Relaxed structures: F-43m BeTe(110) on I-42d CdGeAs2(100)

6 cells of BeTe(110) on 2 of CdGeAs2(100), with [001] along [001]; the film is strained by −0.2% and −0.4% in the plane and +0.3% along its normal. The learned potential PET-MAD placed the film on the substrate, for up to three pairs of terminations. DFT then relaxed up to 6 Å on each side of the interface, with the rest of the substrate held and the rest of the film rigid, and the same atoms of each slab alone.

The interface (64 As, 60 Be, 32 Cd, 32 Ge and 60 Te atoms), relaxed in r2SCAN+rVV10:
248
Lattice="0 11.2657 0 -11.92 0 0 0 0 57.6" pbc="T T F"
As -7.054 0.452 7.18
As -1.094 0.452 7.18
As -11.176 10.051 7.388
As -5.216 10.051 7.388
Ge -8.968 11.015 8.734
Ge -3.008 11.015 8.734
Ge -6.465 8.421 8.837
Ge -0.505 8.421 8.837
Cd -6.384 2.296 8.915
Cd -0.424 2.296 8.915
Cd -8.351 6.512 9.024
Cd -2.391 6.512 9.024
As -10.137 1.492 10.052
As -4.177 1.492 10.052
As -10.712 7.091 10.059
As -4.752 7.091 10.059
As -7.474 4.28 10.272
As -1.514 4.28 10.272
As -7.612 9.88 10.398
As -1.652 9.88 10.398
Cd -11.797 0.12 11.644
Cd -5.838 0.12 11.644
Ge -11.874 5.62 11.632
Ge -5.914 5.62 11.632
Ge -8.937 2.848 11.657
Ge -2.977 2.848 11.657
Cd -9.107 8.306 11.767
Cd -3.147 8.306 11.767
As -10.43 4.225 12.989
As -4.47 4.225 12.989
As -7.621 1.408 13.16
As -1.661 1.408 13.16
As -7.279 7.041 13.16
As -1.319 7.041 13.16
As -10.43 9.857 13.331
As -4.47 9.857 13.331
Ge -8.94 0 14.65
Ge -2.98 0 14.65
Cd -5.96 2.816 14.65
Cd 0 2.816 14.65
Cd -8.94 5.633 14.65
Cd -2.98 5.633 14.65
Ge -5.96 8.449 14.65
Ge 0 8.449 14.65
As -7.45 9.857 15.969
As -1.49 9.857 15.969
As -10.259 1.408 16.14
As -4.299 1.408 16.14
As -10.601 7.041 16.14
As -4.641 7.041 16.14
As -7.45 4.225 16.311
As -1.49 4.225 16.311
Cd -5.96 0 17.63
Cd 0 0 17.63
Ge -8.94 2.816 17.63
Ge -2.98 2.816 17.63
Ge -5.96 5.633 17.63
Ge 0 5.633 17.63
Cd -8.94 8.449 17.63
Cd -2.98 8.449 17.63
As -10.43 4.225 18.949
As -4.47 4.225 18.949
As -7.621 1.408 19.12
As -1.661 1.408 19.12
As -7.279 7.041 19.12
As -1.319 7.041 19.12
As -10.43 9.857 19.291
As -4.47 9.857 19.291
Ge -8.94 0 20.61
Ge -2.98 0 20.61
Cd -5.96 2.816 20.61
Cd 0 2.816 20.61
Cd -8.94 5.633 20.61
Cd -2.98 5.633 20.61
Ge -5.96 8.449 20.61
Ge 0 8.449 20.61
As -7.45 9.857 21.929
As -1.49 9.857 21.929
As -10.259 1.408 22.1
As -4.299 1.408 22.1
As -10.601 7.041 22.1
As -4.641 7.041 22.1
As -7.45 4.225 22.271
As -1.49 4.225 22.271
Cd -5.96 0 23.59
Cd 0 0 23.59
Ge -8.94 2.816 23.59
Ge -2.98 2.816 23.59
Ge -5.96 5.633 23.59
Ge 0 5.633 23.59
Cd -8.94 8.449 23.59
Cd -2.98 8.449 23.59
As -10.43 4.225 24.909
As -4.47 4.225 24.909
As -7.621 1.408 25.08
As -1.661 1.408 25.08
As -7.279 7.041 25.08
As -1.319 7.041 25.08
As -10.43 9.857 25.251
As -4.47 9.857 25.251
Cd -8.782 5.471 26.545
Ge -11.872 8.41 26.528
Ge -2.973 11.225 26.528
Cd -11.857 2.808 26.57
Cd -5.885 2.757 26.639
Cd -3.127 5.743 26.572
Ge -6.028 8.533 26.584
Ge -8.919 11.256 26.573
As -1.507 9.799 27.847
As -10.444 7.018 27.866
As -7.724 9.661 27.933
As -1.623 4.177 28.017
As -10.132 1.45 28.122
As -4.155 1.326 28.154
As -4.835 7.066 28.185
As -7.479 4.043 28.427
Ge -0.057 5.611 29.152
Cd -0.297 0.385 29.267
Cd -5.903 10.965 29.262
Ge -6.79 6.131 29.381
Ge -2.209 2.266 29.473
Cd -2.928 8.302 29.508
Ge -8.893 2.633 29.962
Cd -10.137 8.39 30.146
As -11.049 3.758 30.536
As -0.713 7.465 30.595
As -7.626 7.867 30.759
As -3.998 3.036 30.877
Be -8.466 1.234 32.001
Te -10.404 10.879 32.032
Te -6.393 11.189 32.101
Te -2.579 10.757 32.156
Be -4.289 1.276 32.324
Te -6.551 4.936 32.363
Te -2.701 4.921 32.386
Be -8.295 6.579 32.39
Be -0.64 6.462 32.476
Be -0.565 0.637 32.607
Te -10.446 5.264 32.559
Be -4.647 6.183 32.83
Be -6.537 9.566 34.122
Te -4.577 8.071 34.249
Be -10.501 9.472 34.182
Be -2.56 9.459 34.225
Te -8.515 2.332 34.261
Te -0.555 2.342 34.31
Te -0.592 8.027 34.315
Te -8.501 8.093 34.286
Be -10.465 3.725 34.407
Be -6.499 3.673 34.41
Te -4.505 2.323 34.49
Be -2.578 3.716 34.467
Be -8.521 0.95 36.279
Be -0.568 0.946 36.321
Te -10.487 5.215 36.331
Te -6.536 5.205 36.311
Te -2.542 5.236 36.338
Be -4.561 6.633 36.295
Be -0.551 6.636 36.316
Be -8.5 6.654 36.29
Te -10.508 10.805 36.267
Te -6.535 10.806 36.271
Te -2.55 10.792 36.3
Be -4.538 0.902 36.383
Te -8.512 2.377 38.305
Te -4.539 2.377 38.305
Te -0.566 2.377 38.305
Be -10.499 3.793 38.305
Be -6.526 3.793 38.305
Be -2.552 3.793 38.305
Te -8.512 8.01 38.305
Te -4.539 8.01 38.305
Te -0.566 8.01 38.305
Be -10.499 9.426 38.305
Be -6.526 9.426 38.305
Be -2.552 9.426 38.305
Be -8.512 0.977 40.306
Be -4.539 0.977 40.306
Be -0.566 0.977 40.306
Te -10.499 5.194 40.306
Te -6.526 5.194 40.306
Te -2.552 5.194 40.306
Be -8.512 6.61 40.306
Be -4.539 6.61 40.306
Be -0.566 6.61 40.306
Te -10.499 10.827 40.306
Te -6.526 10.827 40.306
Te -2.552 10.827 40.306
Te -8.512 2.377 42.307
Te -4.539 2.377 42.307
Te -0.566 2.377 42.307
Be -10.499 3.793 42.307
Be -6.526 3.793 42.307
Be -2.552 3.793 42.307
Te -8.512 8.01 42.307
Te -4.539 8.01 42.307
Te -0.566 8.01 42.307
Be -10.499 9.426 42.307
Be -6.526 9.426 42.307
Be -2.552 9.426 42.307
Be -8.512 0.977 44.308
Be -4.539 0.977 44.308
Be -0.566 0.977 44.308
Te -10.499 5.194 44.308
Te -6.526 5.194 44.308
Te -2.552 5.194 44.308
Be -8.512 6.61 44.308
Be -4.539 6.61 44.308
Be -0.566 6.61 44.308
Te -10.499 10.827 44.308
Te -6.526 10.827 44.308
Te -2.552 10.827 44.308
Te -8.51 2.367 46.308
Te -4.537 2.367 46.308
Te -0.564 2.367 46.308
Be -10.497 3.78 46.28
Be -6.524 3.78 46.28
Be -2.55 3.78 46.28
Te -8.51 8 46.308
Te -4.537 8 46.308
Te -0.564 8 46.308
Be -10.497 9.413 46.28
Be -6.524 9.413 46.28
Be -2.55 9.413 46.28
Te -10.496 5.197 48.273
Te -6.523 5.197 48.273
Te -2.55 5.197 48.273
Te -10.496 10.83 48.273
Te -6.523 10.83 48.273
Te -2.55 10.83 48.273
Be -8.51 0.988 48.358
Be -4.537 0.988 48.358
Be -0.563 0.988 48.358
Be -8.51 6.621 48.358
Be -4.537 6.621 48.358
Be -0.563 6.621 48.358
Be -10.494 3.38 49.801
Be -6.521 3.38 49.801
Be -2.547 3.38 49.801
Be -10.494 9.012 49.801
Be -6.521 9.012 49.801
Be -2.547 9.012 49.801
Te -8.507 2.265 50.446
Te -4.534 2.265 50.446
Te -0.56 2.265 50.446
Te -8.507 7.898 50.446
Te -4.534 7.898 50.446
Te -0.56 7.898 50.446

The strained slab of F-43m BeTe(110) alone (60 Be and 60 Te atoms), relaxed in r2SCAN+rVV10:
120
Lattice="0 11.2657 0 -11.92 0 0 0 0 32" pbc="T T F"
Te -10.5 5.069 6.862
Te -6.528 5.067 6.863
Te -2.553 5.071 6.863
Te -10.501 10.704 6.863
Te -6.529 10.703 6.86
Te -2.554 10.701 6.863
Be -8.515 0.552 7.506
Be -4.542 0.55 7.505
Be -0.569 0.551 7.508
Be -8.514 6.184 7.507
Be -4.542 6.183 7.506
Be -0.566 6.186 7.506
Be -10.502 3.791 8.949
Be -2.558 3.792 8.948
Be -10.503 9.426 8.949
Be -6.531 9.426 8.947
Be -2.558 9.424 8.949
Te -8.515 2.37 9.033
Te -4.542 2.368 9.031
Te -0.569 2.37 9.033
Be -6.529 3.79 8.95
Te -8.516 8.002 9.032
Te -4.543 8.001 9.032
Te -0.569 8.004 9.032
Be -8.517 0.957 11.027
Be -4.544 0.956 11.026
Be -0.572 0.956 11.026
Te -10.504 5.175 10.998
Te -6.53 5.175 10.998
Te -2.557 5.174 10.997
Be -8.517 6.589 11.026
Be -4.543 6.59 11.025
Be -0.571 6.589 11.026
Te -10.504 10.808 10.998
Te -6.531 10.807 10.997
Te -2.558 10.806 10.997
Te -8.519 2.367 12.999
Te -4.546 2.367 12.999
Te -0.572 2.367 12.999
Be -10.506 3.783 12.999
Be -6.532 3.783 12.999
Be -2.559 3.783 12.999
Te -8.519 8 12.999
Te -4.546 8 12.999
Te -0.572 8 12.999
Be -10.506 9.416 12.999
Be -6.532 9.416 12.999
Be -2.559 9.416 12.999
Be -8.519 0.967 15
Be -4.546 0.967 15
Be -0.572 0.967 15
Te -10.506 5.184 15
Te -6.532 5.184 15
Te -2.559 5.184 15
Be -8.519 6.599 15
Be -4.546 6.599 15
Be -0.572 6.599 15
Te -10.506 10.817 15
Te -6.532 10.817 15
Te -2.559 10.817 15
Te -8.519 2.367 17.001
Te -4.546 2.367 17.001
Te -0.572 2.367 17.001
Be -10.506 3.783 17.001
Be -6.532 3.783 17.001
Be -2.559 3.783 17.001
Te -8.519 8 17.001
Te -4.546 8 17.001
Te -0.572 8 17.001
Be -10.506 9.416 17.001
Be -6.532 9.416 17.001
Be -2.559 9.416 17.001
Be -8.519 0.967 19.002
Be -4.546 0.967 19.002
Be -0.572 0.967 19.002
Te -10.506 5.184 19.002
Te -6.532 5.184 19.002
Te -2.559 5.184 19.002
Be -8.519 6.599 19.002
Be -4.546 6.599 19.002
Be -0.572 6.599 19.002
Te -10.506 10.817 19.002
Te -6.532 10.817 19.002
Te -2.559 10.817 19.002
Te -8.517 2.357 21.002
Te -4.544 2.357 21.002
Te -0.57 2.357 21.002
Be -10.504 3.77 20.975
Be -6.531 3.77 20.975
Be -2.557 3.77 20.975
Te -8.517 7.99 21.002
Te -4.544 7.99 21.002
Te -0.57 7.99 21.002
Be -10.504 9.403 20.975
Be -6.531 9.403 20.975
Be -2.557 9.403 20.975
Te -10.503 5.187 22.967
Te -6.53 5.187 22.967
Te -2.557 5.187 22.967
Te -10.503 10.82 22.967
Te -6.53 10.82 22.967
Te -2.557 10.82 22.967
Be -8.517 0.977 23.053
Be -4.543 0.977 23.053
Be -0.57 0.977 23.053
Be -8.517 6.61 23.053
Be -4.543 6.61 23.053
Be -0.57 6.61 23.053
Be -10.501 3.369 24.495
Be -6.527 3.369 24.495
Be -2.554 3.369 24.495
Be -10.501 9.002 24.495
Be -6.527 9.002 24.495
Be -2.554 9.002 24.495
Te -8.514 2.255 25.14
Te -4.54 2.255 25.14
Te -0.567 2.255 25.14
Te -8.514 7.888 25.14
Te -4.54 7.888 25.14
Te -0.567 7.888 25.14

The interface (64 As, 60 Be, 32 Cd, 32 Ge and 60 Te atoms), relaxed in r2SCAN+rVV10:
248
Lattice="0 11.2657 0 -11.92 0 0 0 0 57.6" pbc="T T F"
Ge -9.542 1.925 7.033
Ge -3.582 1.925 7.033
Cd -8.89 8.522 8.38
Cd -2.93 8.522 8.38
As -6.963 6.931 8.602
As -1.003 6.931 8.602
As -9.697 3.547 8.758
As -3.737 3.547 8.758
As -7.97 1.732 8.916
As -2.01 1.732 8.916
As -10.715 10.197 8.925
As -4.755 10.197 8.925
Cd -8.752 5.803 10.218
Cd -2.792 5.803 10.218
Ge -6.031 8.477 10.237
Ge -0.071 8.477 10.237
Cd -11.816 2.871 10.264
Cd -5.856 2.871 10.264
Ge -9.02 0.016 10.366
Ge -3.06 0.016 10.366
As -7.477 9.884 11.637
As -1.517 9.884 11.637
As -10.596 7.047 11.724
As -4.636 7.047 11.724
As -10.305 1.415 11.858
As -4.345 1.415 11.858
As -7.441 4.24 11.916
As -1.481 4.24 11.916
Cd -5.96 0 13.266
Cd 0 0 13.266
Ge -8.94 2.816 13.266
Ge -2.98 2.816 13.266
Ge -5.96 5.633 13.266
Ge 0 5.633 13.266
Cd -8.94 8.449 13.266
Cd -2.98 8.449 13.266
As -10.43 4.225 14.585
As -4.47 4.225 14.585
As -7.621 1.408 14.755
As -1.661 1.408 14.755
As -7.279 7.041 14.755
As -1.319 7.041 14.755
As -10.43 9.857 14.926
As -4.47 9.857 14.926
Ge -8.94 0 16.245
Ge -2.98 0 16.245
Cd -5.96 2.816 16.245
Cd 0 2.816 16.245
Cd -8.94 5.633 16.245
Cd -2.98 5.633 16.245
Ge -5.96 8.449 16.245
Ge 0 8.449 16.245
As -7.45 9.857 17.565
As -1.49 9.857 17.565
As -10.259 1.408 17.735
As -4.299 1.408 17.735
As -10.601 7.041 17.735
As -4.641 7.041 17.735
As -7.45 4.225 17.906
As -1.49 4.225 17.906
Cd -5.96 0 19.226
Cd 0 0 19.226
Ge -8.94 2.816 19.226
Ge -2.98 2.816 19.226
Ge -5.96 5.633 19.226
Ge 0 5.633 19.226
Cd -8.94 8.449 19.226
Cd -2.98 8.449 19.226
As -10.43 4.225 20.545
As -4.47 4.225 20.545
As -7.621 1.408 20.716
As -1.661 1.408 20.716
As -7.279 7.041 20.716
As -1.319 7.041 20.716
As -10.43 9.857 20.886
As -4.47 9.857 20.886
Ge -8.94 0 22.206
Ge -2.98 0 22.206
Cd -5.96 2.816 22.206
Cd 0 2.816 22.206
Cd -8.94 5.633 22.206
Cd -2.98 5.633 22.206
Ge -5.96 8.449 22.206
Ge 0 8.449 22.206
As -7.45 9.857 23.525
As -1.49 9.857 23.525
As -10.259 1.408 23.696
As -4.299 1.408 23.696
As -10.601 7.041 23.696
As -4.641 7.041 23.696
As -7.45 4.225 23.866
As -1.49 4.225 23.866
Cd -5.96 0 25.186
Cd 0 0 25.186
Ge -8.94 2.816 25.186
Ge -2.98 2.816 25.186
Ge -5.96 5.633 25.186
Ge 0 5.633 25.186
Cd -8.94 8.449 25.186
Cd -2.98 8.449 25.186
As -4.764 3.93 26.386
As -10.363 4.279 26.503
As -1.623 1.444 26.672
As -7.358 6.943 26.651
As -4.422 9.941 26.655
As -7.615 1.451 26.791
As -10.375 9.943 26.866
As -1.147 6.928 26.953
Ge -6.006 8.561 27.817
Ge -3.046 0.063 28.091
Cd -11.886 2.893 28.158
Cd -3.859 5.41 28.218
Ge -8.956 0.065 28.307
Ge -11.788 8.623 28.314
Cd -9.164 5.804 28.398
Cd -5.946 2.64 28.521
As -1.354 5.168 28.72
As -4.508 7.545 29.418
As -7.508 9.629 29.382
As -1.818 9.643 29.366
As -3.889 1.588 29.814
As -10.207 1.678 29.844
As -7.235 4.753 29.962
As -10.593 7.328 30.11
Cd -5.457 10.882 30.402
Cd -0.11 11.26 30.387
Ge -0.901 6.447 30.767
Ge -6.279 6.798 30.799
Be -10.086 2.398 32.016
Te -0.201 4.007 32.206
Be -10.11 8.25 32.231
Te -8.073 3.791 32.323
Te -4.176 4.116 32.309
Be -2.013 7.97 32.392
Te -4.139 9.318 32.467
Te -8.148 9.6 32.518
Te -0.171 9.529 32.643
Be -2.239 2.821 32.686
Be -6.268 8.101 32.66
Be -5.997 2.735 32.854
Te -10.116 1.159 34.277
Te -10.105 6.685 34.274
Te -6.097 0.99 34.429
Te -2.172 1.088 34.361
Be -0.146 5.249 34.391
Be -8.138 5.297 34.414
Te -2.132 6.658 34.449
Be -4.103 10.816 34.373
Be -4.144 5.293 34.458
Te -6.157 6.652 34.545
Be -8.188 10.93 34.456
Be -0.146 10.981 34.501
Be -10.109 2.457 36.372
Be -6.111 2.452 36.418
Be -2.157 2.462 36.408
Te -8.121 3.849 36.384
Te -4.137 3.864 36.426
Te -0.162 3.866 36.396
Be -10.097 8.071 36.355
Be -2.135 8.101 36.417
Te -8.136 9.524 36.438
Te -4.126 9.504 36.425
Te -0.152 9.523 36.443
Be -6.143 8.125 36.456
Te -10.1 1.059 38.407
Te -6.126 1.059 38.407
Te -2.153 1.059 38.407
Be -8.113 5.276 38.407
Be -4.139 5.276 38.407
Be -0.166 5.276 38.407
Te -10.1 6.692 38.407
Te -6.126 6.692 38.407
Te -2.153 6.692 38.407
Be -8.113 10.909 38.407
Be -4.139 10.909 38.407
Be -0.166 10.909 38.407
Be -10.1 2.46 40.408
Be -6.126 2.46 40.408
Be -2.153 2.46 40.408
Te -8.113 3.876 40.408
Te -4.139 3.876 40.408
Te -0.166 3.876 40.408
Be -10.1 8.093 40.408
Be -6.126 8.093 40.408
Be -2.153 8.093 40.408
Te -8.113 9.508 40.408
Te -4.139 9.508 40.408
Te -0.166 9.508 40.408
Te -10.1 1.059 42.409
Te -6.126 1.059 42.409
Te -2.153 1.059 42.409
Be -8.113 5.276 42.409
Be -4.139 5.276 42.409
Be -0.166 5.276 42.409
Te -10.1 6.692 42.409
Te -6.126 6.692 42.409
Te -2.153 6.692 42.409
Be -8.113 10.909 42.409
Be -4.139 10.909 42.409
Be -0.166 10.909 42.409
Be -10.1 2.46 44.41
Be -6.126 2.46 44.41
Be -2.153 2.46 44.41
Te -8.113 3.876 44.41
Te -4.139 3.876 44.41
Te -0.166 3.876 44.41
Be -10.1 8.093 44.41
Be -6.126 8.093 44.41
Be -2.153 8.093 44.41
Te -8.113 9.508 44.41
Te -4.139 9.508 44.41
Te -0.166 9.508 44.41
Te -10.098 1.07 46.41
Te -6.124 1.07 46.41
Te -2.151 1.07 46.41
Be -8.111 5.289 46.382
Be -4.138 5.289 46.382
Be -0.164 5.289 46.382
Te -10.098 6.702 46.41
Te -6.124 6.702 46.41
Te -2.151 6.702 46.41
Be -8.111 10.922 46.382
Be -4.138 10.922 46.382
Be -0.164 10.922 46.382
Te -8.11 3.872 48.375
Te -4.137 3.872 48.375
Te -0.164 3.872 48.375
Te -8.11 9.505 48.375
Te -4.137 9.505 48.375
Te -0.164 9.505 48.375
Be -10.097 2.449 48.46
Be -6.124 2.449 48.46
Be -2.151 2.449 48.46
Be -10.097 8.082 48.46
Be -6.124 8.082 48.46
Be -2.151 8.082 48.46
Be -8.108 0.057 49.903
Be -4.135 0.057 49.903
Be -0.161 0.057 49.903
Be -8.108 5.69 49.903
Be -4.135 5.69 49.903
Be -0.161 5.69 49.903
Te -10.094 1.171 50.548
Te -6.121 1.171 50.548
Te -2.148 1.171 50.548
Te -10.094 6.804 50.548
Te -6.121 6.804 50.548
Te -2.148 6.804 50.548
